Relaxed structures from a DFT study of Te on Si's site at the extrinsic stacking fault on (111) in SiC (F-43m)

They can include metastable forms and reference structures, such as a clean host or a free molecule. Learned potentials proposed many of the starting structures, and made any amorphous part.

A guest at one site (C120Si119Te), relaxed in r2SCAN:
240
Lattice="9.2414 -5.3355 0 0 10.671 0 0 0 25.1666" pbc="T T T"
Si 7.697 -2.671 -0.001
Si 3.076 -0.004 -0.001
Si 1.535 2.665 -0.001
Si 4.614 2.664 0
Si 7.694 2.664 -0.002
Si 6.155 5.331 -0.002
Si 9.236 5.332 -0.001
Si 1.536 8.001 -0.001
C 7.7 -2.669 1.883
C 3.079 -0.001 1.883
C 6.16 -0.001 1.881
C 9.24 0 1.881
C 1.538 2.667 1.883
C 4.618 2.666 1.883
C 7.699 2.666 1.882
C 3.079 5.335 1.881
C 6.159 5.334 1.882
C 9.239 5.334 1.883
C 1.539 8.003 1.883
C 4.62 8.002 1.881
Si 4.62 -0.89 2.507
Si 7.701 -0.89 2.507
Si -0.001 1.778 2.509
Si 3.079 1.777 2.509
Si 6.159 1.778 2.508
Si 1.539 4.446 2.507
Si 4.619 4.445 2.508
Si 7.699 4.445 2.508
Si -0.001 7.114 2.507
Si 3.08 7.113 2.507
Si 6.16 7.113 2.507
Si 1.539 9.781 2.509
C 6.164 -3.556 4.39
C 1.542 -0.888 4.393
C 4.623 -0.888 4.392
C 7.704 -0.888 4.391
C 0.002 1.779 4.393
C 3.082 1.779 4.393
C 6.163 1.78 4.392
C 1.543 4.447 4.392
C 4.623 4.447 4.392
C 7.703 4.447 4.393
C 0.003 7.116 4.39
C 3.083 7.115 4.391
Si 7.704 -4.445 5.018
Si 3.083 -1.777 5.018
Si 6.164 -1.777 5.016
Si 1.543 0.891 5.019
Si 4.623 0.891 5.018
Si 7.704 0.892 5.015
Si 0.003 3.559 5.018
Si 3.083 3.558 5.018
Si 6.163 3.558 5.019
Si 1.544 6.226 5.016
Si 4.625 6.226 5.015
Si 0.003 8.894 5.018
C 7.707 -4.443 6.902
C 3.087 -1.776 6.902
C 6.167 -1.775 6.9
C 1.546 0.892 6.904
C 4.627 0.893 6.903
C 7.708 0.896 6.897
C 0.005 3.561 6.902
C 3.087 3.56 6.903
C 6.167 3.56 6.904
C 1.547 6.228 6.9
C 4.63 6.227 6.897
C 0.006 8.895 6.902
Si 4.629 -2.667 7.524
Si 7.706 -2.663 7.527
Si 0.005 0.003 7.526
Si 3.088 0.003 7.528
Si 6.171 0.006 7.522
Si 1.547 2.672 7.528
Si 4.627 2.671 7.53
Si 7.708 2.672 7.529
Si 0.005 5.342 7.524
Si 3.091 5.341 7.522
Si 6.168 5.339 7.529
Si 1.547 8.005 7.527
C 4.633 -2.668 9.405
C 7.708 -2.662 9.411
C 0.008 0.004 9.408
C 3.093 0.002 9.413
C 6.179 0.008 9.403
C 1.548 2.677 9.413
C 4.63 2.673 9.416
C 7.709 2.674 9.415
C 0.006 5.346 9.405
C 3.097 5.347 9.403
C 6.171 5.339 9.415
C 1.549 8.006 9.411
Si 6.171 -3.555 10.047
Si 1.546 -0.888 10.035
Si 4.649 -0.891 10.023
Si 7.714 -0.884 10.044
Si 0.004 1.782 10.035
Si 3.09 1.784 10.042
Si 6.172 1.783 10.047
Si 1.553 4.471 10.023
Si 4.63 4.453 10.047
Si 7.711 4.452 10.048
Si 0.008 7.122 10.047
Si 3.092 7.122 10.044
C 6.175 -3.558 11.939
C 1.547 -0.891 11.924
C 4.669 -0.9 11.897
C 7.72 -0.884 11.939
C 0.002 1.785 11.924
C 3.082 1.779 11.942
C 6.172 1.783 11.94
C 1.556 4.493 11.897
C 4.63 4.454 11.94
C 7.716 4.455 11.944
C 0.007 7.127 11.939
C 3.095 7.127 11.939
Si 3.119 -0.042 12.483
Si 1.523 2.722 12.483
Si 4.64 -2.667 12.564
Si 7.711 -2.662 12.567
Si 0.02 0.011 12.559
Si 6.181 0.004 12.565
Si 4.63 2.673 12.563
Si 7.71 2.678 12.571
Si 6.174 5.338 12.571
Si 0.01 5.352 12.564
Si 3.094 5.351 12.565
Si 1.551 8.008 12.567
C 3.265 -0.21 14.305
C 1.451 2.932 14.305
C 4.626 2.671 14.442
C 7.697 -2.664 14.459
C 0 -0.001 14.452
C 6.186 0.003 14.457
C 9.227 0.053 14.457
C 7.706 2.686 14.461
C 6.179 5.331 14.461
C 3.095 5.355 14.457
C 1.542 7.997 14.46
C 4.66 7.964 14.457
Si 7.709 -4.439 15.102
Si 6.164 -1.778 15.091
Si 9.184 -1.706 15.074
Si 4.631 0.886 15.085
Si 7.7 0.915 15.091
Si 3.083 3.567 15.085
Si 6.165 3.559 15.084
Si 1.542 6.227 15.091
Si 4.642 6.21 15.091
Si 3.115 8.806 15.074
Si 0.011 8.896 15.102
Te 1.852 1.069 15.195
C 6.155 -1.786 16.99
C 9.232 -1.78 16.982
C 4.604 0.869 16.989
C 7.69 0.887 16.99
C 6.147 3.549 16.984
C 3.055 3.552 16.989
C 9.23 3.551 17.001
C 1.531 6.223 16.99
C 4.613 6.216 16.99
C 7.69 6.218 17.001
C 3.075 8.884 16.982
C 1.481 0.855 17.256
Si 7.693 -2.673 17.619
Si 6.154 -0.01 17.619
Si 9.232 0.002 17.617
Si 4.602 2.657 17.607
Si 7.684 2.659 17.619
Si 3.068 5.334 17.619
Si 6.145 5.325 17.619
Si 1.532 7.998 17.619
Si 4.618 7.994 17.617
Si 3.094 -0.034 17.689
Si 1.518 2.696 17.689
Si 9.176 5.298 17.692
C 7.693 -2.674 19.508
C 6.152 -0.01 19.51
C 9.232 -0.003 19.507
C 4.605 2.659 19.501
C 7.685 2.66 19.51
C 3.068 5.332 19.51
C 6.147 5.325 19.51
C 1.531 7.999 19.508
C 4.613 7.996 19.507
C 3.08 -0.018 19.553
C 1.525 2.676 19.553
C 9.205 5.314 19.563
Si 7.693 -0.895 20.137
Si 6.147 1.769 20.134
Si 9.229 1.775 20.135
Si 4.606 4.438 20.134
Si 3.072 7.11 20.137
Si 6.152 7.105 20.135
Si 9.222 -3.566 20.157
Si 4.622 -0.904 20.155
Si 3.073 1.774 20.152
Si 7.673 4.43 20.164
Si 1.529 4.454 20.155
Si 1.523 9.769 20.157
C 9.23 -3.562 22.037
C 4.618 -0.899 22.035
C 7.695 -0.895 22.024
C 3.072 1.774 22.033
C 6.15 1.772 22.023
C 9.232 1.775 22.023
C 1.531 4.448 22.035
C 4.61 4.439 22.023
C 7.682 4.435 22.042
C 3.073 7.111 22.024
C 6.154 7.107 22.023
C 1.53 9.774 22.037
Si 7.693 0.885 22.649
Si 4.613 6.219 22.649
Si 6.157 -1.786 22.655
Si 9.233 -1.781 22.657
Si 1.531 0.884 22.658
Si 4.614 0.882 22.655
Si 6.146 3.548 22.658
Si 3.072 3.554 22.655
Si 9.229 3.551 22.658
Si 1.532 6.225 22.655
Si 7.69 6.217 22.658
Si 3.074 8.886 22.657
C 6.158 -1.783 24.539
C 9.236 -1.781 24.54
C 1.535 0.886 24.541
C 4.616 0.885 24.539
C 7.696 0.886 24.535
C 3.075 3.554 24.539
C 6.151 3.551 24.542
C 9.235 3.553 24.541
C 1.535 6.224 24.539
C 4.616 6.221 24.535
C 7.694 6.221 24.541
C 3.076 8.889 24.54
Si 6.157 -0.004 25.164
Si 9.237 -0.002 25.164
Si 3.076 5.334 25.164
Si 4.617 8 25.164

A guest at one site (C120Si119Te), relaxed in r2SCAN:
240
Lattice="9.2414 -5.3355 0 0 10.671 0 0 0 25.1666" pbc="T T T"
C 4.62 -2.667 1.879
C 7.701 -2.667 1.879
C -0.001 0.001 1.879
C 3.079 0.001 1.879
C 6.16 0.001 1.879
C 1.539 2.668 1.879
C 4.62 2.668 1.879
C 7.7 2.669 1.879
C -0.001 5.336 1.879
C 3.08 5.336 1.879
C 6.16 5.336 1.879
C 1.539 8.004 1.879
Si 6.16 -3.556 2.507
Si 1.539 -0.888 2.507
Si 4.62 -0.888 2.507
Si 7.701 -0.889 2.507
Si -0.001 1.779 2.507
Si 3.079 1.779 2.507
Si 6.16 1.779 2.507
Si 1.539 4.447 2.507
Si 4.62 4.447 2.507
Si 7.701 4.447 2.507
Si -0.001 7.115 2.507
Si 3.08 7.115 2.507
C 6.161 -3.557 4.393
C 1.539 -0.888 4.394
C 4.62 -0.888 4.393
C 7.701 -0.889 4.393
C 0 1.779 4.394
C 3.079 1.779 4.394
C 6.16 1.779 4.393
C 1.539 4.447 4.393
C 4.619 4.447 4.393
C 7.7 4.447 4.393
C -0.001 7.115 4.393
C 3.08 7.115 4.393
Si 7.701 -4.446 5.021
Si 3.08 -1.777 5.021
Si 6.16 -1.778 5.02
Si 1.539 0.89 5.023
Si 4.619 0.89 5.021
Si 7.7 0.89 5.019
Si 0 3.558 5.021
Si 3.079 3.558 5.021
Si 6.16 3.558 5.02
Si 1.539 6.226 5.02
Si 4.62 6.226 5.019
Si -0.001 8.894 5.021
C 7.701 -4.446 6.908
C 3.08 -1.777 6.908
C 6.16 -1.778 6.905
C 1.539 0.89 6.911
C 4.619 0.889 6.908
C 7.7 0.89 6.903
C 0 3.558 6.908
C 3.079 3.558 6.908
C 6.16 3.558 6.905
C 9.24 3.558 6.908
C 1.539 6.226 6.905
C 4.62 6.226 6.903
Si 4.621 -2.668 7.532
Si 7.7 -2.667 7.533
Si -0.001 0.001 7.539
Si 3.08 0.001 7.539
Si 6.162 0.001 7.532
Si 9.24 0.002 7.532
Si 1.539 2.669 7.539
Si 4.62 2.669 7.533
Si 7.7 2.667 7.532
Si 3.08 5.337 7.532
Si 6.159 5.336 7.532
Si 1.539 8.004 7.533
C 7.7 -2.667 9.418
C 3.081 0 9.429
C 6.163 0.001 9.416
C 9.239 0.004 9.416
C 1.539 2.67 9.429
C 4.62 2.669 9.418
C 7.698 2.666 9.416
C 3.081 5.339 9.416
C 6.157 5.336 9.416
C 9.239 5.335 9.429
C 1.539 8.003 9.418
C 4.622 8.001 9.416
Si 4.628 -0.893 10.048
Si 7.692 4.442 10.048
Si 1.539 4.457 10.048
Si 6.162 -3.558 10.051
Si 9.236 -3.554 10.059
Si 7.703 -0.889 10.051
Si 3.084 1.782 10.059
Si 6.159 1.778 10.051
Si 9.24 1.781 10.051
Si 4.618 4.447 10.051
Si 3.08 7.117 10.051
Si 1.539 9.777 10.059
C 4.638 -0.899 11.931
C 7.707 -0.889 11.945
C 6.157 1.774 11.946
C 9.238 1.785 11.946
C 4.614 4.447 11.946
C 7.683 4.437 11.931
C 1.539 4.468 11.931
C 3.082 7.12 11.945
C 6.164 7.11 11.946
C 9.229 -3.55 11.956
C 3.091 1.786 11.956
C 1.539 9.769 11.956
Si 4.628 -2.672 12.569
Si 7.697 -2.665 12.575
Si 3.095 -0.008 12.556
Si 6.169 -0.004 12.568
Si 9.24 0.01 12.568
Si 1.539 2.686 12.556
Si 4.623 2.67 12.575
Si 7.692 2.663 12.568
Si 3.08 5.346 12.568
Si 6.152 5.332 12.568
Si 9.225 5.327 12.556
Si 1.54 8 12.574
C 7.709 -2.672 14.47
C 3.344 -0.153 14.452
C 6.204 -0.011 14.457
C 9.229 0.045 14.457
C 7.668 2.637 14.457
C 4.61 2.663 14.47
C 1.538 2.974 14.452
C 8.977 5.184 14.452
C 6.117 5.324 14.457
C 3.091 5.38 14.457
C 1.539 8.014 14.47
C 4.652 7.972 14.457
Te 1.54 0.89 14.741
Si 6.164 -1.78 15.094
Si 9.204 -1.699 15.115
Si 4.705 0.882 15.115
Si 7.7 0.89 15.089
Si 9.191 3.488 15.115
Si 3.115 3.636 15.115
Si 6.156 3.555 15.094
Si 1.539 6.23 15.094
Si 4.62 6.225 15.089
Si 7.615 6.218 15.115
Si 3.129 8.823 15.115
C 6.157 -1.776 16.991
C 9.231 -1.769 16.997
C 1.54 0.89 16.998
C 4.633 0.894 16.997
C 7.7 0.89 16.99
C 9.238 3.545 16.997
C 3.089 3.567 16.997
C 6.163 3.559 16.991
C 1.539 6.222 16.991
C 4.62 6.225 16.99
C 7.688 6.229 16.997
C 3.083 8.88 16.997
Si 7.694 -2.664 17.622
Si 3.092 -0.006 17.604
Si 6.167 -0.001 17.623
Si 9.239 0.007 17.623
Si 1.539 2.682 17.604
Si 4.626 2.672 17.622
Si 7.695 2.664 17.623
Si 3.081 5.343 17.623
Si 6.154 5.334 17.623
Si 9.229 5.329 17.604
Si 1.539 7.997 17.622
Si 4.625 7.999 17.623
C 4.621 -2.668 19.508
C 7.699 -2.666 19.507
C -0.001 0.001 19.495
C 3.08 0.001 19.495
C 6.162 0 19.508
C 9.24 0.003 19.508
C 1.539 2.669 19.495
C 4.621 2.669 19.507
C 7.699 2.667 19.508
C 3.08 5.338 19.508
C 6.158 5.336 19.508
C 1.539 8.003 19.507
Si 6.16 -3.557 20.136
Si 1.539 -0.888 20.127
Si 4.62 -0.889 20.131
Si 7.701 -0.888 20.136
Si -0.001 1.779 20.127
Si 3.08 1.779 20.127
Si 6.16 1.779 20.136
Si 9.24 1.78 20.136
Si 1.539 4.448 20.131
Si 4.619 4.447 20.136
Si 7.7 4.447 20.131
Si 3.08 7.115 20.136
C 6.16 -3.556 22.021
C 1.539 -0.888 22.015
C 4.619 -0.888 22.017
C 7.701 -0.889 22.021
C 0 1.779 22.015
C 3.079 1.779 22.015
C 6.16 1.779 22.021
C 9.24 1.779 22.021
C 1.539 4.446 22.017
C 4.62 4.447 22.021
C 7.701 4.448 22.017
C 3.08 7.115 22.021
Si 7.701 -4.445 22.646
Si 3.079 -1.777 22.646
Si 6.16 -1.778 22.647
Si 1.539 0.89 22.644
Si 4.619 0.89 22.646
Si 7.7 0.89 22.648
Si -0.001 3.557 22.646
Si 3.079 3.557 22.646
Si 6.161 3.558 22.647
Si 1.539 6.225 22.647
Si 4.62 6.225 22.648
Si 0 8.894 22.646
C 7.701 -4.445 24.532
C 3.079 -1.777 24.532
C 6.16 -1.778 24.532
C 1.539 0.89 24.531
C 4.619 0.89 24.532
C 7.7 0.89 24.533
C -0.001 3.557 24.532
C 3.079 3.557 24.532
C 6.16 3.558 24.532
C 1.539 6.225 24.532
C 4.62 6.225 24.533
C 0 8.894 24.532
Si 4.62 -2.667 25.16
Si 7.7 -2.667 25.16
Si 0 0.001 25.16
Si 3.079 0.001 25.16
Si 6.16 0.001 25.16
Si 1.539 2.668 25.16
Si 4.62 2.668 25.16
Si 7.701 2.669 25.16
Si -0.001 5.336 25.16
Si 3.08 5.336 25.16
Si 6.16 5.336 25.16
Si 1.539 8.004 25.16

A guest at one site (C120Si119Te), relaxed in r2SCAN:
240
Lattice="9.2414 -5.3355 0 0 10.671 0 0 0 25.1666" pbc="T T T"
C 7.705 -2.672 1.874
C 0.008 -0.003 1.869
C 3.086 -0.005 1.872
C 6.167 -0.006 1.873
C 1.545 2.663 1.872
C 4.626 2.662 1.872
C 7.707 2.664 1.874
C 0.003 5.331 1.874
C 3.085 5.327 1.869
C 6.167 5.331 1.873
C 1.545 7.997 1.873
C 4.625 7.997 1.873
Si 4.627 -0.894 2.498
Si 7.706 -0.894 2.503
Si 0.004 1.774 2.497
Si 3.087 1.773 2.497
Si 6.167 1.772 2.498
Si 1.544 4.441 2.497
Si 4.627 4.441 2.496
Si 7.711 4.445 2.494
Si 0.005 7.109 2.501
Si 3.085 7.102 2.494
Si 6.166 7.108 2.501
Si 1.546 9.776 2.496
C 4.63 -0.897 4.383
C 7.708 -0.896 4.39
C 0.006 1.774 4.382
C 3.087 1.772 4.382
C 6.17 1.771 4.383
C 1.545 4.44 4.382
C 4.632 4.438 4.381
C 7.72 4.447 4.374
C 0.008 7.108 4.388
C 3.087 7.094 4.373
C 6.168 7.107 4.388
C 1.551 9.773 4.381
Si 7.711 -4.45 5.011
Si 6.167 -1.787 5.016
Si 1.544 0.885 5.001
Si 4.628 0.882 5.004
Si 7.71 0.885 5.016
Si 0.009 3.55 5.014
Si 3.084 3.552 5.001
Si 6.188 3.556 4.99
Si 1.547 6.215 5.012
Si 4.629 6.214 5.012
Si 0.011 8.887 5.012
Si 3.093 8.867 4.99
C 7.714 -4.448 6.901
C 6.17 -1.787 6.904
C 1.541 0.881 6.886
C 4.621 0.887 6.902
C 7.711 0.883 6.904
C 0.012 3.548 6.905
C 3.086 3.557 6.886
C 6.206 3.563 6.861
C 1.547 6.211 6.901
C 4.632 6.209 6.902
C 3.096 8.847 6.86
C 0.017 8.887 6.902
Si 3.063 -0.054 7.444
Si 4.657 2.707 7.445
Si 7.713 -2.671 7.533
Si 6.17 -0.008 7.525
Si 1.558 2.655 7.513
Si 7.72 2.662 7.524
Si 0.006 5.324 7.533
Si 3.091 5.328 7.53
Si 6.177 5.332 7.526
Si 1.55 7.987 7.526
Si 4.633 7.987 7.524
Si 0.01 10.663 7.53
C 2.994 -0.259 9.271
C 4.799 2.868 9.272
C 7.717 -2.664 9.425
C 6.161 -0.002 9.406
C 1.535 2.669 9.414
C 7.724 2.664 9.42
C 0.003 5.317 9.425
C 3.08 5.34 9.424
C 9.236 5.331 9.424
C 6.197 5.371 9.422
C 1.526 7.952 9.421
C 4.634 7.982 9.42
Si 4.624 -0.904 10.048
Si 7.702 -0.892 10.046
Si 6.174 1.78 10.048
Si 4.652 4.531 10.038
Si 1.481 9.709 10.038
Si 6.181 -3.545 10.055
Te 3.367 1.611 10.148
Si 0.002 1.769 10.066
Si 9.239 1.753 10.054
Si 1.548 4.447 10.066
Si 7.703 4.445 10.055
Si 3.081 7.11 10.055
C 7.686 -0.882 11.947
C 4.614 4.453 11.946
C 1.53 9.782 11.946
C 9.23 -3.551 11.964
C 6.152 -3.549 11.954
C 4.594 -0.885 11.952
C 6.143 1.797 11.952
C 9.229 1.78 11.954
C 1.528 4.451 11.964
C 7.694 4.452 11.954
C 3.071 7.115 11.953
C 3.024 1.81 12.213
Si 7.684 -2.658 12.582
Si 6.142 0.009 12.571
Si 9.223 0.007 12.582
Si 7.693 2.676 12.582
Si 3.071 5.34 12.584
Si 6.157 5.344 12.58
Si 9.231 5.339 12.584
Si 1.53 8 12.58
Si 4.608 8.004 12.582
Si 3.058 -0.031 12.651
Si 1.475 2.704 12.653
Si 4.635 2.701 12.651
C 9.232 -5.331 14.472
C 7.687 -2.659 14.472
C 3.064 -0.009 14.513
C 6.145 0.007 14.464
C 9.225 0.005 14.472
C 1.505 2.686 14.523
C 4.619 2.684 14.513
C 7.691 2.675 14.472
C 3.07 5.339 14.472
C 6.152 5.341 14.47
C 1.529 8.005 14.47
C 4.607 8.005 14.472
Si 7.69 -4.438 15.104
Si 6.146 -1.773 15.103
Si 9.213 -1.764 15.13
Si 1.52 0.896 15.124
Si 4.613 0.892 15.119
Si 7.687 0.897 15.103
Si 3.063 3.568 15.124
Si 6.162 3.57 15.122
Si 9.232 3.561 15.105
Si 1.526 6.227 15.104
Si 4.611 6.228 15.105
Si 3.068 8.883 15.122
C 7.693 -4.441 16.997
C 6.149 -1.774 16.996
C 9.223 -1.77 17.013
C 1.529 0.893 17.008
C 4.612 0.892 17.004
C 7.69 0.894 16.996
C 3.07 3.562 17.008
C 6.157 3.564 17.007
C 9.234 3.56 16.997
C 1.53 6.226 16.997
C 4.612 6.227 16.997
C 3.071 8.889 17.007
Si 7.688 -2.664 17.628
Si 3.071 0.001 17.628
Si 6.153 0.003 17.625
Si 9.229 0.007 17.628
Si 1.527 2.673 17.629
Si 4.614 2.672 17.628
Si 7.695 2.671 17.626
Si 3.071 5.34 17.626
Si 6.154 5.341 17.627
Si 9.231 5.338 17.626
Si 1.53 8.003 17.627
Si 4.613 8.004 17.626
C 7.693 -2.667 19.511
C 3.075 0.001 19.51
C 6.156 0.001 19.508
C 9.235 0.004 19.511
C 1.533 2.67 19.511
C 4.615 2.669 19.51
C 7.696 2.669 19.509
C 3.074 5.338 19.509
C 6.155 5.338 19.509
C 9.234 5.336 19.509
C 1.533 8.004 19.509
C 4.616 8.004 19.509
Si 9.235 -3.556 20.136
Si 4.616 -0.889 20.136
Si 7.696 -0.888 20.136
Si 3.075 1.779 20.136
Si 6.156 1.779 20.136
Si 9.236 1.78 20.138
Si 1.534 4.448 20.136
Si 4.615 4.448 20.136
Si 7.695 4.447 20.136
Si 3.075 7.115 20.136
Si 6.155 7.115 20.138
Si 1.534 9.782 20.136
C 9.239 -3.558 22.02
C 4.619 -0.89 22.019
C 7.699 -0.89 22.02
C 3.079 1.777 22.018
C 6.159 1.778 22.019
C 9.239 1.778 22.021
C 1.538 4.446 22.02
C 4.618 4.446 22.019
C 7.699 4.445 22.02
C 3.078 7.113 22.02
C 6.158 7.113 22.021
C 1.538 9.781 22.019
Si 6.159 -1.78 22.646
Si 9.239 -1.78 22.646
Si 1.539 0.888 22.645
Si 4.619 0.888 22.645
Si 7.699 0.888 22.646
Si 3.079 3.555 22.645
Si 6.159 3.556 22.646
Si 9.239 3.556 22.646
Si 1.538 6.224 22.646
Si 4.619 6.224 22.646
Si 7.699 6.224 22.646
Si 3.079 8.891 22.646
C 6.162 -1.782 24.53
C 1.542 0.887 24.528
C 4.623 0.886 24.529
C 7.702 0.887 24.53
C 0.001 3.554 24.53
C 3.082 3.553 24.528
C 6.162 3.554 24.53
C 1.541 6.221 24.53
C 4.622 6.221 24.529
C 7.703 6.222 24.53
C 0.001 8.89 24.529
C 3.082 8.889 24.529
Si 7.702 -2.671 25.157
Si 0.003 -0.002 25.153
Si 3.083 -0.004 25.155
Si 6.163 -0.004 25.156
Si 1.542 2.664 25.155
Si 4.623 2.664 25.155
Si 7.703 2.665 25.156
Si 0.001 5.332 25.157
Si 3.082 5.33 25.153
Si 6.163 5.333 25.156
Si 1.542 8 25.155
Si 4.622 7.999 25.156

A guest at one site (C120Si119Te), relaxed in r2SCAN:
240
Lattice="9.2414 -5.3355 0 0 10.671 0 0 0 25.1666" pbc="T T T"
C 7.695 -2.671 1.875
C 3.075 -0.004 1.875
C 6.154 -0.003 1.874
C 9.235 -0.004 1.875
C 1.535 2.664 1.875
C 4.615 2.664 1.875
C 7.696 2.664 1.876
C 3.075 5.33 1.874
C 6.156 5.332 1.876
C 9.237 5.332 1.873
C 1.535 7.998 1.875
C 4.615 7.999 1.875
Si 9.235 -3.56 2.497
Si 4.615 -0.893 2.498
Si 7.693 -0.892 2.498
Si 3.076 1.775 2.498
Si 6.155 1.775 2.499
Si 9.237 1.775 2.501
Si 1.535 4.442 2.498
Si 4.616 4.442 2.499
Si 7.698 4.444 2.498
Si 3.075 7.108 2.498
Si 6.156 7.111 2.501
Si 1.535 9.777 2.498
C 9.236 -3.558 4.386
C 4.615 -0.893 4.387
C 7.691 -0.89 4.385
C 3.076 1.775 4.389
C 6.157 1.777 4.389
C 9.237 1.775 4.391
C 1.534 4.442 4.387
C 4.618 4.442 4.389
C 7.702 4.446 4.386
C 3.076 7.104 4.385
C 6.156 7.111 4.391
C 1.537 9.777 4.386
Si 6.155 -1.781 5.008
Si 9.23 -1.776 4.996
Si 1.534 0.885 4.999
Si 4.618 0.885 5.001
Si 7.696 0.888 5.01
Si 3.076 3.556 5.001
Si 6.166 3.559 4.998
Si 9.239 3.554 5.008
Si 1.536 6.219 5.008
Si 4.617 6.22 5.01
Si 7.698 6.223 5.008
Si 3.077 8.881 4.996
C 7.702 -4.444 6.904
C 6.155 -1.779 6.904
C 9.222 -1.77 6.888
C 1.535 0.886 6.903
C 4.62 0.887 6.907
C 7.696 0.891 6.905
C 3.079 3.556 6.907
C 6.178 3.566 6.891
C 1.537 6.218 6.904
C 4.62 6.219 6.905
C 0.003 8.891 6.904
C 3.078 8.871 6.888
Si 7.692 -2.668 7.517
Si 3.076 -0.027 7.453
Si 6.164 -0.003 7.519
Si 9.235 0.005 7.515
Si 1.515 2.676 7.453
Si 4.645 2.681 7.458
Si 7.71 2.667 7.517
Si 3.08 5.339 7.519
Si 6.166 5.343 7.517
Si 9.236 5.332 7.518
Si 1.536 7.994 7.517
Si 4.622 7.994 7.515
C 7.681 -2.658 9.417
C 3.071 -0.171 9.365
C 0.002 0.001 9.422
C 6.157 0.004 9.424
C 9.226 0.01 9.416
C 1.388 2.744 9.365
C 7.727 2.675 9.417
C 4.785 2.762 9.37
C 3.082 5.329 9.424
C 6.181 5.353 9.417
C 1.539 7.98 9.417
C 4.622 7.983 9.416
Si 6.162 -3.553 10.047
Te 3.09 1.783 10.007
Si 0.004 7.113 10.047
Si 9.172 -3.569 10.058
Si 4.663 -0.942 10.059
Si 7.701 -0.888 10.051
Si 6.237 1.771 10.061
Si 7.704 4.447 10.051
Si 1.516 4.508 10.059
Si 4.653 4.515 10.061
Si 3.082 7.113 10.051
Si 1.496 9.727 10.058
C 6.167 -3.553 11.948
C 0.007 7.116 11.948
C 1.546 -0.888 11.951
C 4.627 -0.888 11.951
C 7.706 -0.885 11.95
C 0.004 1.782 11.951
C 6.172 1.782 11.952
C 1.545 4.45 11.951
C 4.63 4.453 11.952
C 7.709 4.45 11.951
C 3.087 7.115 11.95
C 3.091 1.784 12.087
Si 7.698 -2.661 12.583
Si 0.002 0.001 12.585
Si 3.087 -0.048 12.619
Si 6.17 0.001 12.585
Si 9.239 0.007 12.583
Si 1.502 2.696 12.619
Si 4.674 2.698 12.62
Si 7.717 2.675 12.584
Si 3.086 5.342 12.585
Si 6.175 5.344 12.584
Si 1.546 7.996 12.583
Si 4.626 7.996 12.583
C 4.623 -2.668 14.467
C 7.703 -2.666 14.467
C 0.003 0.001 14.467
C 3.083 -0.004 14.483
C 6.163 0.001 14.467
C 1.538 2.671 14.483
C 4.629 2.672 14.483
C 7.705 2.67 14.467
C 0.001 5.337 14.467
C 3.083 5.336 14.467
C 6.165 5.337 14.467
C 1.543 8.003 14.467
Si 7.704 -4.444 15.106
Si 6.162 -1.779 15.106
Si 9.235 -1.773 15.114
Si 1.537 0.887 15.113
Si 4.628 0.887 15.113
Si 7.704 0.891 15.106
Si 3.083 3.563 15.113
Si 6.173 3.563 15.115
Si 1.541 6.225 15.106
Si 4.624 6.225 15.106
Si 0.004 8.892 15.106
Si 3.083 8.883 15.114
C 7.702 -4.446 16.992
C 6.16 -1.779 16.992
C 9.24 -1.778 16.996
C 1.54 0.888 16.995
C 4.621 0.888 16.995
C 7.701 0.889 16.992
C 3.08 3.557 16.995
C 6.163 3.558 16.997
C 1.54 6.224 16.992
C 4.621 6.224 16.992
C 0.001 8.892 16.992
C 3.081 8.89 16.996
Si 7.699 -2.669 17.626
Si 3.08 -0.002 17.626
Si 6.161 -0.001 17.625
Si 9.24 0 17.626
Si 1.539 2.667 17.626
Si 4.621 2.667 17.626
Si 7.702 2.667 17.626
Si 3.08 5.336 17.625
Si 6.161 5.336 17.626
Si 9.24 5.334 17.626
Si 1.539 8.001 17.626
Si 4.621 8.001 17.626
C 7.698 -2.67 19.504
C 3.078 -0.002 19.504
C 6.159 -0.002 19.504
C 9.239 -0.002 19.504
C 1.538 2.666 19.504
C 4.618 2.666 19.504
C 7.699 2.666 19.504
C 3.078 5.334 19.504
C 6.159 5.334 19.504
C 9.239 5.333 19.504
C 1.538 8.001 19.504
C 4.619 8.001 19.504
Si 9.238 -3.559 20.137
Si 4.618 -0.892 20.137
Si 7.699 -0.891 20.137
Si 3.078 1.776 20.137
Si 6.159 1.776 20.137
Si 9.239 1.776 20.138
Si 1.537 4.444 20.137
Si 4.618 4.444 20.137
Si 7.698 4.444 20.137
Si 3.078 7.112 20.137
Si 6.158 7.112 20.138
Si 1.537 9.779 20.137
C 9.237 -3.56 22.017
C 4.617 -0.892 22.017
C 7.697 -0.892 22.017
C 3.076 1.775 22.016
C 6.157 1.775 22.017
C 9.237 1.775 22.017
C 1.536 4.443 22.017
C 4.617 4.443 22.017
C 7.697 4.443 22.017
C 3.076 7.111 22.017
C 6.157 7.111 22.017
C 1.536 9.779 22.017
Si 6.156 -1.782 22.648
Si 9.237 -1.782 22.648
Si 1.536 0.886 22.647
Si 4.616 0.886 22.647
Si 7.697 0.886 22.648
Si 3.076 3.554 22.647
Si 6.157 3.554 22.648
Si 9.237 3.554 22.648
Si 1.536 6.221 22.648
Si 4.616 6.222 22.648
Si 7.697 6.221 22.648
Si 3.076 8.889 22.648
C 6.155 -1.782 24.529
C 9.236 -1.782 24.529
C 1.535 0.886 24.528
C 4.615 0.886 24.528
C 7.696 0.886 24.529
C 3.075 3.553 24.528
C 6.156 3.553 24.53
C 9.236 3.553 24.529
C 1.535 6.221 24.529
C 4.615 6.221 24.529
C 7.696 6.221 24.529
C 3.075 8.889 24.529
Si 7.695 -2.671 25.158
Si 3.075 -0.004 25.157
Si 6.155 -0.003 25.157
Si 9.236 -0.004 25.158
Si 1.535 2.664 25.157
Si 4.615 2.664 25.157
Si 7.696 2.664 25.158
Si 3.075 5.331 25.157
Si 6.155 5.332 25.158
Si 9.237 5.332 25.157
Si 1.535 7.999 25.158
Si 4.615 7.999 25.158
